Relaxed surfaces of Y2SrGe4O12 (P4/nbm)

Miller indices refer to the conventional cell with roughly a = 10.3 Å, c = 4.9 Å. A slab's termination, or an adsorbate's site, needn't be the most stable one. Unless it was free, the lattice is the bulk crystal's, which may come from another functional.

A (110) slab (16 Ge, 48 O, 4 Sr and 8 Y atoms), relaxed in r2SCAN:
76
Lattice="5.0535 0 0 0 14.4809 0 0 0 29.8809" pbc="T T F"
Sr 5.044 0.285 7.949
O 3.138 1.675 8.153
O 1.556 9.238 8.466
O 1.111 12.589 8.701
O 4.482 5.723 9.348
Ge 2.407 2.128 9.625
O 1.967 3.859 9.583
Ge 2.499 8.46 9.641
Y 0.352 10.568 9.695
O 3.347 11.158 9.706
Ge 2.502 12.659 9.752
O 3.645 13.939 9.757
O 0.924 1.243 9.876
Ge 2.964 5.232 9.899
O 1.958 6.748 9.912
O 4.185 8.614 9.927
Y 5.036 6.93 11.168
O 1.605 9.08 11.186
O 3.253 1.931 11.255
O 1.522 12.513 11.323
Y 4.875 0.199 11.457
O 3.444 5.162 11.649
O 3.713 7.945 12.788
Ge 2.475 9.137 12.789
Ge 2.453 2.005 12.893
O 1.175 6.279 12.921
Ge 2.437 12.352 12.907
O 3.695 13.518 12.85
O 1.266 0.773 12.979
O 3.318 10.748 12.956
Ge 2.443 5.137 13.11
O 1.564 3.543 13.168
O 3.807 1.942 13.955
O 1.213 9.19 13.963
O 1.174 12.348 14.071
O 3.628 5.114 14.356
Sr 4.975 7.15 14.894
Y 4.97 10.736 14.852
Y 4.97 3.495 15.029
Sr 4.975 14.391 14.987
O 3.628 12.354 15.525
O 1.174 5.108 15.81
O 1.213 1.95 15.918
O 3.807 9.182 15.926
O 1.564 10.783 16.713
Ge 2.443 12.377 16.771
O 3.318 3.508 16.924
O 1.266 8.013 16.901
Ge 2.437 5.112 16.974
O 3.695 6.277 17.03
Ge 2.453 9.246 16.988
O 1.175 13.52 16.96
O 3.713 0.704 17.093
Ge 2.475 1.896 17.092
O 3.444 12.403 18.232
Y 4.875 7.439 18.424
O 1.522 5.273 18.558
O 3.253 9.171 18.625
O 1.605 1.839 18.695
Y 5.036 14.171 18.713
O 4.185 1.374 19.954
O 0.924 8.483 20.005
Ge 2.964 12.473 19.982
O 1.958 13.989 19.968
Ge 2.502 5.418 20.129
O 3.645 6.698 20.124
Ge 2.499 1.22 20.239
Y 0.352 3.328 20.186
O 3.347 3.918 20.175
Ge 2.407 9.369 20.256
O 1.967 11.1 20.298
O 4.482 12.963 20.532
O 1.111 5.349 21.18
O 1.556 1.998 21.415
O 3.138 8.915 21.728
Sr 5.044 7.525 21.932

A (110) slab (16 Ge, 48 O, 4 Sr and 8 Y atoms), relaxed in r2SCAN with the first 34 atoms held:
76
Lattice="5.0535 0 0 0 14.4809 0 0 0 28.296" pbc="T T F"
O 1.665 3.62 11.636
O 3.388 10.861 11.636
O 1.266 0.861 11.771
Ge 2.527 2.026 11.761
Ge 2.527 5.215 11.761
O 1.266 6.38 11.771
O 3.788 8.101 11.771
Ge 2.527 9.266 11.761
Ge 2.527 12.455 11.761
O 3.788 13.62 11.771
Y 0 0 13.356
O 3.388 1.901 13.356
O 3.388 5.34 13.356
Y 0 7.24 13.356
O 1.665 9.141 13.356
O 1.665 12.58 13.356
O 1.266 0.861 14.94
Ge 2.527 2.026 14.95
Ge 2.527 5.215 14.95
O 1.266 6.38 14.94
O 3.788 8.101 14.94
Ge 2.527 9.266 14.95
Ge 2.527 12.455 14.95
O 3.788 13.62 14.94
O 1.665 3.62 15.075
O 3.388 10.861 15.075
O 3.788 2.035 16.115
O 3.788 5.205 16.115
O 1.266 9.276 16.115
O 1.266 12.446 16.115
Sr 0 0 16.976
Y 0 3.62 16.976
Sr 0 7.24 16.976
Y 0 10.861 16.976
O 3.713 0.784 7.781
O 3.713 6.457 7.781
O 1.34 8.024 7.781
O 1.34 13.697 7.781
O 3.518 3.62 8.168
O 1.536 10.861 8.168
Ge 2.81 1.993 8.429
Ge 2.81 5.247 8.429
Ge 2.243 9.233 8.429
Ge 2.243 12.488 8.429
O 1.187 2.105 8.924
O 1.187 5.135 8.924
O 3.866 9.346 8.924
O 3.866 12.376 8.924
Sr 0 0 9.584
Sr 0 7.24 9.584
Y 0.111 3.62 9.925
Y 4.942 10.861 9.925
O 3.602 2.018 10.378
O 3.602 5.223 10.378
O 1.451 9.258 10.378
O 1.451 12.463 10.378
O 1.335 2.037 17.653
O 1.335 5.203 17.653
O 3.718 9.278 17.653
O 3.718 12.444 17.653
O 3.82 0.955 18.91
O 3.263 3.62 18.925
O 3.82 6.286 18.91
O 1.234 8.195 18.91
O 1.79 10.861 18.925
O 1.234 13.526 18.91
Ge 2.419 2.007 19.049
Ge 2.419 5.234 19.049
Ge 2.635 9.247 19.049
Ge 2.635 12.474 19.049
Y 0 0 20.352
Y 0 7.24 20.352
O 1.52 1.601 20.47
O 1.52 5.64 20.47
O 3.534 8.841 20.47
O 3.534 12.88 20.47

A (221) slab (32 Ge, 96 O, 8 Sr and 16 Y atoms), relaxed in r2SCAN with the first 64 atoms held:
152
Lattice="14.3875 0 0 7.1001 12.5136 0 0 0 27.2413" pbc="T T F"
O 8.718 6.073 11.598
O 20.328 10.842 11.598
O 12.261 11.33 11.574
O 6.98 8.254 11.721
Ge 16.039 3.306 11.974
Ge 14.434 6.062 11.974
Ge 12.395 9.563 11.974
Ge 10.791 12.318 11.974
Y 0.094 0.055 12.149
Y 7.287 0.055 12.149
Sr 5.466 3.183 12.149
O 5.764 5.712 12.112
Y 3.644 6.311 12.149
Y 10.837 6.311 12.149
O 18.556 8.451 12.112
Sr 16.209 9.44 12.149
O 3.119 4.172 12.187
O 15.911 6.911 12.187
Ge 10.884 0.304 12.325
Ge 9.28 3.06 12.325
Ge 7.241 6.561 12.325
Ge 5.636 9.317 12.325
O 14.695 4.368 12.577
O 9.414 1.293 12.724
O 1.347 1.781 12.7
O 12.957 6.55 12.7
O 12.355 1.016 13.119
O 7.812 3.554 13.067
O 10.624 3.988 13.119
O 17.69 11.298 13.067
O 6.034 1.158 13.586
O 14.729 10.933 13.586
O 12.091 9.397 13.655
O 10.496 12.136 13.655
O 7.501 6.568 14.122
O 5.77 9.54 14.122
O 10.313 7.002 14.175
O 7.535 11.771 14.175
O 5.167 4.005 14.541
O 16.778 8.775 14.541
O 8.711 9.262 14.517
O 17.818 6.187 14.664
Ge 12.489 1.239 14.917
Ge 10.884 3.994 14.917
Ge 8.845 7.496 14.917
Ge 7.241 10.251 14.917
Sr 1.916 1.116 15.092
O 13.956 2.104 15.13
O 2.214 3.644 15.055
Y 7.287 4.244 15.092
Y 14.481 4.244 15.092
O 12.361 4.843 15.13
O 15.006 6.384 15.055
Sr 12.659 7.372 15.092
Y 10.837 10.501 15.092
Y 18.031 10.501 15.092
Ge 5.73 0.992 15.268
Ge 3.691 4.494 15.268
Ge 16.473 7.249 15.268
Ge 14.434 10.75 15.268
O 11.145 2.301 15.52
O 9.407 4.483 15.643
O 19.285 12.227 15.643
O 12.964 11.739 15.667
O 15.051 11.089 7.839
O 13.136 1.793 8.279
O 17.65 12.501 8.276
O 5.523 1.732 8.384
O 11.599 4.214 8.38
O 2.409 0.475 8.546
O 8.493 1.499 8.568
O 12.558 8.587 8.658
Ge 16 12.215 8.747
O 6.764 6.522 9.017
O 9.507 7.896 9.005
O 10.649 10.489 9.037
O 7.796 10.602 8.983
Sr 19.855 11.714 9.034
Y 11.007 2.114 9.14
O 7.159 3.986 9.102
Sr 9.314 5.341 9.11
Y 14.468 9.503 9.117
Y 3.59 2.082 9.228
Ge 6.971 2.174 9.185
O 5.241 9.167 9.158
Ge 10.993 8.785 9.336
Ge 9.248 11.503 9.345
Ge 5.812 5.17 9.431
Y 7.47 8.561 9.48
Ge 14.149 2.234 9.626
Ge 18.262 8.27 9.637
O 16.668 8.858 9.621
Ge 12.598 4.861 9.686
O 4.569 4.083 9.777
O 4.108 6.591 9.896
O 15.753 3.022 10.133
O 14.406 0.623 10.175
O 14.096 5.748 10.191
O 11.382 5.985 10.194
O 15.54 11.627 10.403
O 12.924 3.255 10.493
O 11.361 0.562 10.708
O 9.732 3.301 10.664
O 6.954 1.771 10.872
O 3.964 1.342 11.221
O 11.099 8.627 11.17
O 13.929 9.238 11.244
O 9.299 11.657 11.181
O 4.258 1.512 16.02
O 13.96 9.256 15.997
O 7.041 1.963 16.06
O 15.888 11.416 16.071
O 9.509 11.638 16.369
O 8.386 7.208 16.533
O 6.808 9.976 16.577
O 5.273 7.178 16.748
O 11.087 9.034 16.839
O 16.914 7.388 17.05
O 18.046 9.866 17.047
O 4.079 4.602 17.108
O 6.83 4.59 17.066
O 14.009 3.978 17.346
O 1.575 2.34 17.465
Ge 12.664 5.009 17.604
Ge 5.556 5.609 17.616
O 12.939 6.686 17.62
Ge 18.424 8.254 17.556
Ge 14.404 1.794 17.81
Y 10.636 2.027 17.761
Ge 7.2 1.932 17.897
Ge 15.803 11.587 17.905
Y 3.799 2.203 18.014
O 0.381 0.039 18.139
O 11.209 4.264 18.084
Y 7.21 8.282 18.101
Y 13.464 8.918 18.124
Sr 19.626 11.347 18.131
Ge 9.151 11.822 18.057
O 7.391 0.212 18.204
O 12.758 1.634 18.224
Sr 8.882 5.324 18.207
O 17.31 12.44 18.236
O 8.701 2.75 18.258
Ge 10.349 8.923 18.494
O 15.203 10.128 18.584
O 5.779 2.437 18.695
O 8.986 10.165 18.673
O 3.15 0.35 18.857
O 5.092 8.804 18.861
O 6.439 6.272 18.963
O 9.286 7.63 18.965
O 11.797 9.194 19.402

A (111) slab (24 Ge, 72 O, 6 Sr and 12 Y atoms), relaxed in r2SCAN with the first 44 atoms held:
114
Lattice="11.4187 0 0 2.2365 11.1975 0 0 0 27.832" pbc="T T F"
O 3.374 3.88 11.713
O 11.293 8.147 11.713
Y 2.355 1.931 11.844
Y 9.182 7.53 11.844
O 7.071 6.912 11.975
O 3.572 11.179 11.975
O 5.059 8.83 12.225
O 5.955 2.251 12.385
O 10.202 10.998 12.385
Ge 10.359 1.751 13.003
Ge 8.337 4.217 13.003
Ge 5.768 7.35 13.003
Ge 3.746 9.816 13.003
O 11.831 2.796 13.21
O 9.65 5.455 13.21
O 4.465 6.294 13.371
O 2.456 8.745 13.371
O 8.888 2.606 13.638
O 3.345 1.63 13.789
O 9.081 8.56 13.789
Y 6.946 1.014 13.916
Sr 4.65 3.813 13.916
Y 2.355 6.613 13.916
Sr 11.478 9.412 13.916
O 10.546 0.398 14.043
O 7.047 4.665 14.043
O 7.24 10.619 14.194
O 2.254 4.48 14.461
O 11.662 6.931 14.461
O 6.477 7.77 14.622
O 4.297 10.429 14.622
Ge 3.532 0.276 14.828
Ge 0.963 3.409 14.828
Ge 10.359 5.875 14.828
Ge 7.79 9.008 14.828
O 5.926 2.227 15.447
O 10.173 10.974 15.447
O 11.069 4.395 15.606
O 1.137 2.046 15.857
O 9.056 6.313 15.857
Y 0.118 0.097 15.988
Y 6.946 5.696 15.988
O 4.835 5.078 16.119
O 12.754 9.345 16.119
O 3.933 1.306 7.472
O 9.329 7.869 7.95
O 10.198 4.947 8.076
O 7.714 10.299 8.096
O 11.186 2.455 8.531
Ge 4.096 0.044 8.638
Y 3.985 2.956 8.713
Ge 10.24 6.528 8.725
Ge 8.175 8.806 8.87
O 2.427 4.594 9.024
O 11.863 7.128 9.074
O 4.923 10.35 9.081
O 6.726 7.91 9.226
Ge 1.024 3.399 9.263
O 5.907 3.309 9.59
Sr 0.062 0.108 9.655
O 2.144 2.075 9.674
Y 9.787 3.63 9.927
Sr 6.8 5.551 9.944
O 11.638 10.149 9.85
O 7.387 0.991 9.981
Y 4.68 8.401 9.976
O 4.407 6.147 10.091
O 2.558 8.758 10.116
O 4.529 1.084 10.169
O 9.258 6.157 10.17
O 8.926 9.344 10.431
Ge 12.512 7.898 10.521
Ge 6.096 1.937 10.68
O 11.741 4.135 10.66
Ge 2.996 5.284 10.686
Ge 10.25 10.662 10.681
O 10.283 1.706 11.276
O 8.08 3.974 11.329
O 1.954 6.452 11.48
O 2.591 6.974 16.352
O 3.82 0.481 16.503
O 7.85 9.074 16.556
Ge 3.531 5.724 17.146
Ge 6.206 2.028 17.152
O 5.182 8.12 17.172
Ge 10.492 10.86 17.151
Ge 12.76 8.101 17.311
O 9.808 0.703 17.401
O 7.35 3.397 17.663
O 2.409 4.508 17.741
O 11.629 6.833 17.716
O 3.685 10.951 17.662
O 6.881 0.576 17.851
Sr 2.525 2.045 17.888
Y 11.564 4.683 17.856
Y 6.06 9.938 17.905
O 10.723 9.399 17.982
O 4.899 2.482 18.242
O 6.846 5.93 18.158
Sr 9.182 7.586 18.177
O 11.645 2.579 18.606
Ge 5.766 7.288 18.569
O 9.606 4.826 18.751
O 4.32 6.146 18.808
O 2.223 8.587 18.758
Ge 10.482 1.334 18.962
Y 5.621 4.298 19.119
Ge 3.13 10.06 19.107
Ge 8.455 3.618 19.194
O 6.938 8.335 19.301
O 9.108 2.079 19.736
O 4.688 9.792 19.756
O 11.175 0.019 19.882
O 7.249 4.025 20.36

A (310) slab (32 Ge, 96 O, 8 Sr and 16 Y atoms), relaxed in r2SCAN:
152
Lattice="5.0535 0 0 0 32.3802 0 0 0 28.4741" pbc="T T F"
O 4.524 28.61 7.224
O 1.696 25.68 7.77
O 1.746 15.898 8.067
Y 4.975 26.957 8.136
O 3.254 31.707 8.052
Sr 0.294 30.464 8.29
O 0.855 7.861 8.355
O 1.767 4.434 8.54
O 4.108 24.345 8.65
O 3.407 21.039 8.86
O 3.64 12.613 8.951
Sr 4.96 14.594 9.028
Ge 2.624 25.116 9.062
Ge 2.756 0.431 9.209
Y 0.349 5.817 9.183
Ge 1.845 8.897 9.213
Ge 2.33 16.943 9.237
O 1.619 10.567 9.273
O 1.052 0.515 9.43
O 3.499 2.083 9.414
O 1.656 18.592 9.533
Y 4.835 22.491 9.527
O 1.049 28.338 9.515
O 4.019 16.911 9.581
Ge 2.612 3.61 9.825
O 3.348 26.589 9.87
Ge 2.518 11.985 10.015
Ge 2.519 20.156 10.045
O 3.15 8.213 10.132
O 3.911 4.7 10.266
O 1.692 24.225 10.327
Ge 2.412 27.982 10.472
O 1.229 12.999 10.575
O 1.14 21.073 10.573
O 1.559 16.228 10.847
O 3.523 29.193 10.933
O 3.468 32.246 10.864
O 1.422 3.194 11.039
O 1.299 6.367 11.03
Y 0.107 1.445 11.129
Y 5.042 18.009 11.156
O 3.615 19.588 11.288
O 3.953 14.608 11.445
O 3.788 22.696 11.407
O 3.337 11.29 11.518
O 1.006 30.79 11.599
Ge 2.486 7.44 11.671
Ge 2.498 23.74 11.865
Ge 2.673 15.566 12.049
O 1.579 27.363 11.99
Ge 2.411 31.595 12.106
Y 5.014 12.888 12.341
O 1.622 8.882 12.357
Y 5.022 29.105 12.499
O 3.864 2.523 12.564
Sr 0.026 4.726 12.562
O 3.843 6.983 12.587
O 3.35 25.103 12.715
O 1.68 0.734 12.803
O 3.43 17.016 12.808
O 1.199 18.807 12.775
Ge 2.506 10.406 12.877
Sr 5.037 21.052 12.854
O 1.248 23.248 12.933
O 1.705 14.722 13.275
Ge 2.515 26.614 13.323
O 1.24 11.444 13.396
O 3.393 30.852 13.386
Ge 2.54 2.128 13.576
Ge 2.544 18.331 13.712
O 3.833 27.639 13.721
O 3.779 9.877 13.901
O 1.353 6.341 14.009
O 1.303 3.178 14.133
Y 5.006 8.06 14.133
O 3.762 13.008 14.16
O 3.762 19.372 14.314
Y 5.006 24.32 14.341
O 1.303 29.202 14.341
O 1.353 26.039 14.465
O 3.779 22.504 14.573
O 3.833 4.742 14.753
Ge 2.544 14.049 14.762
Ge 2.54 30.253 14.898
O 3.393 1.528 15.088
O 1.24 20.937 15.078
Ge 2.515 5.766 15.151
O 1.705 17.658 15.199
O 1.248 9.133 15.541
Sr 5.037 11.328 15.62
Ge 2.506 21.974 15.597
O 1.199 13.573 15.699
O 3.43 15.364 15.666
O 1.68 31.646 15.671
O 3.35 7.277 15.759
O 3.843 25.397 15.887
Sr 0.026 27.654 15.912
O 3.864 29.857 15.91
Y 5.022 3.275 15.975
Y 5.014 19.492 16.133
O 1.622 23.498 16.117
Ge 2.411 0.786 16.368
Ge 2.673 16.814 16.425
O 1.579 5.018 16.484
Ge 2.498 8.64 16.61
Ge 2.486 24.94 16.804
O 1.006 1.59 16.875
O 3.953 17.772 17.029
O 3.337 21.09 16.956
O 3.788 9.684 17.067
O 3.615 12.792 17.186
Y 5.042 14.372 17.318
Y 0.107 30.935 17.345
O 1.299 26.013 17.444
O 1.422 29.186 17.435
O 3.523 3.187 17.541
O 3.468 0.134 17.61
O 1.559 16.152 17.627
O 1.14 11.308 17.902
O 1.229 19.382 17.899
Ge 2.412 4.398 18.002
O 1.692 8.156 18.147
O 3.911 27.68 18.208
O 3.15 24.167 18.342
Ge 2.519 12.224 18.429
Ge 2.518 20.395 18.459
O 3.348 5.792 18.604
Ge 2.612 28.77 18.649
Y 4.835 9.889 18.947
O 1.656 13.788 18.941
O 4.019 15.47 18.893
O 1.049 4.043 18.959
O 1.052 31.865 19.044
O 3.499 30.298 19.06
Ge 2.33 15.438 19.237
O 1.619 21.813 19.201
Ge 1.845 23.483 19.261
Y 0.349 26.563 19.291
Ge 2.756 31.949 19.265
Ge 2.624 7.264 19.412
Sr 4.96 17.786 19.446
O 3.64 19.767 19.523
O 3.407 11.341 19.614
O 4.108 8.035 19.824
O 1.767 27.946 19.934
O 0.855 24.519 20.119
Sr 0.294 1.916 20.184
Y 4.975 5.423 20.338
O 3.254 0.673 20.422
O 1.746 16.482 20.407
O 1.696 6.7 20.704
O 4.524 3.77 21.25

A (100) slab (8 Ge, 24 O, 2 Sr and 4 Y atoms), relaxed in r2SCAN with the first 15 atoms held:
38
Lattice="5.0535 0 0 0 10.2395 0 0 0 25.2543" pbc="T T F"
Ge 2.527 7.68 10.785
Y 0 0 11.091
Y 0 5.12 11.091
Ge 2.527 2.56 11.396
O 3.788 6.849 11.603
O 1.266 8.51 11.603
O 1.665 1.344 12.435
O 3.388 3.776 12.435
O 1.266 5.632 12.82
O 3.788 9.727 12.82
Ge 2.527 0.305 13.65
Ge 2.527 4.815 13.65
Sr 0 7.68 13.65
O 3.788 5.632 14.481
O 1.266 9.727 14.481
O 3.394 0.862 7.57
O 1.66 4.258 7.57
Sr 0 2.56 7.995
Ge 2.723 0.336 9.008
Ge 2.331 4.784 9.008
O 1.054 0.644 9.279
O 4 4.476 9.279
O 1.718 6.311 9.781
O 3.336 9.048 9.781
O 3.552 1.584 10.3
O 1.502 3.536 10.3
O 3.408 1.448 14.653
O 1.646 3.672 14.653
O 1.324 6.705 15.548
O 3.73 8.655 15.548
Ge 2.527 2.56 15.799
Y 4.834 5.281 16.387
Y 0.219 10.078 16.387
Ge 2.527 7.68 16.452
O 1.313 1.692 16.611
O 3.741 3.428 16.611
O 3.487 6.526 17.344
O 1.566 8.834 17.344

A (211) slab (32 Ge, 96 O, 8 Sr and 16 Y atoms), relaxed in r2SCAN with the first 59 atoms held:
152
Lattice="11.4187 0 0 -4.4731 13.6745 0 0 0 28.97" pbc="T T F"
O 0.017 3.283 12.028
O 3.492 10.117 12.025
O 2.598 5.039 12.176
Ge 1.295 6.156 12.205
O 6.073 11.873 12.172
Sr 2.414 2.509 12.408
O 2.004 7.803 12.498
O 8.832 4.288 12.583
Ge -0.941 12.537 12.61
O 9.594 1.444 13.038
O 0.53 11.603 13.123
O 3.719 0.467 13.19
Ge 10.145 3.171 13.155
O 7.189 7.307 13.193
O -0.008 6.05 13.318
Y -2.119 6.679 13.256
O 3.463 12.89 13.322
Y -4.355 13.516 13.256
O 6.651 1.754 13.389
Ge -2.963 10.187 13.357
O -2.413 11.914 13.474
Ge 8.123 0.821 13.902
O -1.65 9.069 13.929
O 5.177 5.555 14.014
Sr 4.768 10.848 14.104
O 1.108 1.485 14.339
Ge 5.886 7.201 14.306
O 4.583 8.319 14.336
O 3.69 3.24 14.487
O 7.165 10.075 14.483
O -1.099 3.538 14.823
O 2.372 10.378 14.826
Ge 1.081 11.51 14.851
Y 4.709 1.343 14.953
Y 2.473 8.181 14.953
Ge 3.864 4.851 15.054
O 2.574 5.983 15.079
O 6.044 12.823 15.082
O 9.199 6.287 15.422
O 1.255 13.121 15.418
O 8.31 1.202 15.566
O 0.362 8.042 15.569
Ge -0.941 9.16 15.599
Sr 0.177 5.513 15.801
O -0.232 10.806 15.891
Ge 1.295 1.866 16.003
O 6.595 7.292 15.976
O 7.358 4.447 16.431
O 2.767 0.933 16.516
Ge 7.908 6.174 16.548
Y 9.3 2.845 16.649
O 1.482 3.471 16.583
Y 7.064 9.682 16.649
O 4.953 10.311 16.587
O 5.7 2.219 16.715
O -2.244 9.054 16.712
O 4.415 4.758 16.782
Ge 6.219 13.19 16.75
O -0.176 1.243 16.867
O 4.068 10.948 7.737
O 6.861 4.188 7.921
O 7.35 0.105 8.025
Ge 0.069 9.291 8.22
O -0.96 10.699 8.34
O -0.544 5.334 8.447
Y 4.63 8.979 8.385
O 5.871 7.036 8.516
Ge 3.22 12.171 8.609
Y 7.483 2.219 8.659
O 5.158 2.007 8.785
Ge 6.047 5.361 8.834
Sr 0.131 13.204 8.899
O -2.243 13.29 8.855
O -0.082 1.596 8.968
O 6.776 9.735 9.035
O -1.023 8.227 9.347
O 4.443 4.785 9.45
O 1.818 11.551 9.455
O 6.934 12.392 9.519
Ge 0.887 0.359 9.649
Ge 4.078 3.037 9.622
O 9.246 3.532 9.64
Ge -0.8 6.517 9.643
Y 0.124 3.589 9.72
O 3.072 8.526 9.707
O 2.39 2.886 9.807
Y -2.509 11.134 9.754
O 5.735 9.986 10.075
O 4.144 12.505 10.177
Ge 5.677 11.783 10.542
O 6.794 5.315 10.572
O 0.664 6.048 10.572
O 7.309 2.703 10.816
O 9.232 6.178 10.809
Sr 7.102 7.929 10.751
Ge 8.366 4.402 10.851
O 5.908 0.247 11.031
O -0.941 12.068 10.961
O 1.119 0.49 11.384
O 4.698 2.914 11.43
Ge 3.323 8.496 11.431
O 4.721 7.407 11.55
O -3.051 9.847 11.64
Y 2.293 11.925 11.645
Ge 6.106 1.799 11.701
Y 4.69 5.31 11.812
Ge 5.862 3.835 17.266
O 2.698 8.582 17.283
O 7.449 12.007 17.32
O -1.221 4.591 17.5
Sr 7.052 0.134 17.567
Ge 3.637 10.062 17.757
O 2.437 11.318 17.857
O 4.936 13.309 17.872
O 2.237 6.188 18.07
O 8.052 6.586 18.21
Ge 3.288 0.741 18.267
O 0.22 13.429 18.293
O 0.266 9.112 18.488
Y 2.338 3.971 18.57
Ge 1.342 7.766 18.565
Y 0.283 11.229 18.587
O 8.555 2.345 18.739
O 7.07 9.333 18.726
O 6.024 4.166 18.916
O 5.08 7.069 18.896
O 1.841 0.157 19.025
O 3.601 2.278 18.984
O -0.24 6.749 18.977
Ge -3.296 12.177 19.045
Ge -0.702 5.046 19.104
O -1.961 11.077 19.089
Sr -2.053 8.569 19.183
Ge 3.488 6.544 19.422
O 4.408 9.747 19.371
O 0.546 4 19.633
Ge 5.762 8.631 19.612
Y 9.643 0.144 20.016
Y 7.049 5.742 19.993
O 2.387 7.776 20.033
O 9.281 4.843 20.137
O 6.796 12.374 20.109
O 3.62 5.01 20.185
O 3.039 13.428 20.157
Ge 8.646 3.102 20.378
O 0.849 11.617 20.639
Sr 4.966 2.967 20.916
O 6.6 7.755 20.871
Ge 1.504 13.151 20.887
O 9.629 1.954 21.186
O 7.23 3.774 21.17
O 5.244 0.76 21.658

A (001) slab (24 Ge, 72 O, 6 Sr and 12 Y atoms), relaxed in r2SCAN with the first 44 atoms held:
114
Lattice="10.2395 0 0 0 10.2395 0 0 0 30.5606" pbc="T T F"
Y 0 0 12.754
Y 5.12 0 12.754
Sr 2.56 2.56 12.754
Y 0 5.12 12.754
Y 5.12 5.12 12.754
Sr 7.68 7.68 12.754
O 3.391 0.512 14.019
O 0.512 1.729 14.019
O 4.608 3.391 14.019
O 1.729 4.608 14.019
O 6.849 5.632 14.019
O 9.727 6.849 14.019
O 5.632 8.51 14.019
O 8.51 9.727 14.019
O 6.464 1.344 14.419
O 8.896 3.776 14.419
O 3.776 6.464 14.419
O 1.344 8.896 14.419
Ge 7.68 0.305 15.28
Ge 5.425 2.56 15.28
Ge 9.934 2.56 15.28
Ge 7.68 4.815 15.28
Ge 2.56 5.425 15.28
Ge 0.305 7.68 15.28
Ge 4.815 7.68 15.28
Ge 2.56 9.934 15.28
O 8.896 1.344 16.142
O 6.464 3.776 16.142
O 1.344 6.464 16.142
O 3.776 8.896 16.142
O 1.729 0.512 16.541
O 4.608 1.729 16.541
O 0.512 3.391 16.541
O 3.391 4.608 16.541
O 8.51 5.632 16.541
O 5.632 6.849 16.541
O 9.727 8.51 16.541
O 6.849 9.727 16.541
Y 0 0 17.807
Y 5.12 0 17.807
Sr 2.56 2.56 17.807
Y 0 5.12 17.807
Y 5.12 5.12 17.807
Sr 7.68 7.68 17.807
Sr 7.592 7.427 7.84
O 4.621 2.678 8.466
O 0.476 2.497 8.823
O 9.715 6.787 8.783
O 2.396 5.003 8.882
O 6.713 5.514 8.902
O 3.63 0.146 8.996
O 8.763 9.22 9.076
O 6.602 1.021 9.191
Y 0.299 4.726 9.224
O 6.163 8.609 9.231
Y 4.704 4.54 9.28
Ge 4.871 1.337 9.506
O 3.904 6.936 9.485
O 1.496 8.663 9.459
O 8.505 3.542 9.557
Ge 10.081 8.156 9.849
Ge 7.554 10.092 10.067
Ge 9.711 2.304 10.193
Ge 7.469 4.75 10.326
Ge 2.611 6.032 10.315
Ge 2.571 9.817 10.264
Ge 5.075 7.941 10.385
O 8.889 0.954 10.942
O 1.038 6.233 10.981
O 6.062 4.029 11.053
O 4.519 1.499 11.222
O 3.472 4.865 11.313
O 3.84 8.932 11.274
O 1.663 0.534 11.377
O 0.294 3.382 11.371
O 8.54 5.631 11.359
O 5.72 6.855 11.545
O 9.716 8.482 11.503
O 6.804 9.603 11.548
O 0.6 1.735 19.015
O 1.684 4.483 19.012
O 4.596 3.362 19.057
O 3.42 0.511 19.202
O 6.783 5.654 19.183
O 5.414 8.502 19.189
O 8.592 9.985 19.248
O 8.959 3.812 19.287
O 9.639 6.619 19.338
O 0.942 9.149 19.507
O 6.158 1.113 19.579
O 3.77 6.074 19.619
Ge 7.731 0.913 20.246
Ge 10.195 2.821 20.176
Ge 2.349 9.87 20.235
Ge 7.69 4.697 20.296
Ge 4.591 7.424 20.367
Ge 2.435 4.972 20.493
Ge 4.961 3.036 20.712
O 3.385 8.662 21.003
O 9.024 1.816 21.076
O 6.615 3.543 21.102
Ge 9.99 6.457 21.054
O 1.043 3.49 21.329
Y 9.824 9.66 21.28
Y 5.419 9.845 21.337
O 1.482 6.14 21.369
O 3.643 4.101 21.485
O 8.75 5.266 21.565
O 1.594 0.394 21.658
O 5.595 7.617 21.737
O 7.516 10.123 21.679
O 4.596 1.667 21.778
O 9.741 7.797 22.094
Sr 2.472 2.307 22.721
